Relaxed crystal structures

Ti8Sn4ON3 (P-3m1), relaxed in r2SCAN:
{"group": "P-3m1", "cell": {"a": 3.161, "c": 26.771}, "sites": [["Ti", "2d", "1/3", "2/3", 0.0402], ["Ti", "2d", "1/3", "2/3", 0.2105], ["Ti", "2d", "1/3", "2/3", 0.539], ["Ti", "2d", "1/3", "2/3", 0.7111], ["Sn", "2d", "1/3", "2/3", 0.3749], ["Sn", "2d", "1/3", "2/3", 0.8755], ["O", "1a", 0, 0, 0], ["N", "1b", 0, 0, 0.5], ["N", "2c", 0, 0, 0.2498]]}

Ti5Sn (Cmcm), relaxed in r2SCAN:
{"group": "Cmcm", "cell": {"a": 5.732, "b": 31.543, "c": 4.732}, "sites": [["Sn", "4c", 0, 0.1109, 0.25], ["Sn", "4c", 0, 0.4429, 0.25], ["Ti", "4c", 0, 0.7745, 0.25], ["Ti", "4c", 0, 0.2752, 0.25], ["Ti", "4c", 0, 0.6093, 0.25], ["Ti", "4c", 0, 0.9402, 0.25], ["Ti", "8g", 0.2431, 0.0241, 0.25], ["Ti", "8g", 0.2509, 0.3555, 0.25], ["Ti", "8g", 0.248, 0.6934, 0.25]]}

Ti5Al2Sn (I4/mmm), relaxed in PBEsol:
{"group": "I4/mmm", "cell": {"a": 4.019, "c": 16.436}, "sites": [["Ti", "2a", 0, 0, 0], ["Ti", "8g", 0, 0.5, 0.1306], ["Al", "4e", 0, 0, 0.2489], ["Sn", "2b", 0, 0, 0.5]]}

Ti10CuSn6 (P-31m), relaxed in r2SCAN:
{"group": "P-31m", "cell": {"a": 8.109, "c": 5.539}, "sites": [["Ti", "2c", "1/3", "2/3", 0], ["Ti", "2d", "1/3", "2/3", 0.5], ["Ti", "6k", 0.2567, 0, 0.2656], ["Cu", "1a", 0, 0, 0], ["Sn", "6k", 0.3877, 0, 0.7561]]}

Ti3SnN2 (P63/mmc), relaxed in PBEsol:
{"group": "P6_3/mmc", "cell": {"a": 3.045, "c": 18.475}, "sites": [["Ti", "2a", 0, 0, 0], ["Ti", "4f", "1/3", "2/3", 0.125], ["Sn", "2b", 0, 0, 0.25], ["N", "4f", "1/3", "2/3", 0.566]]}
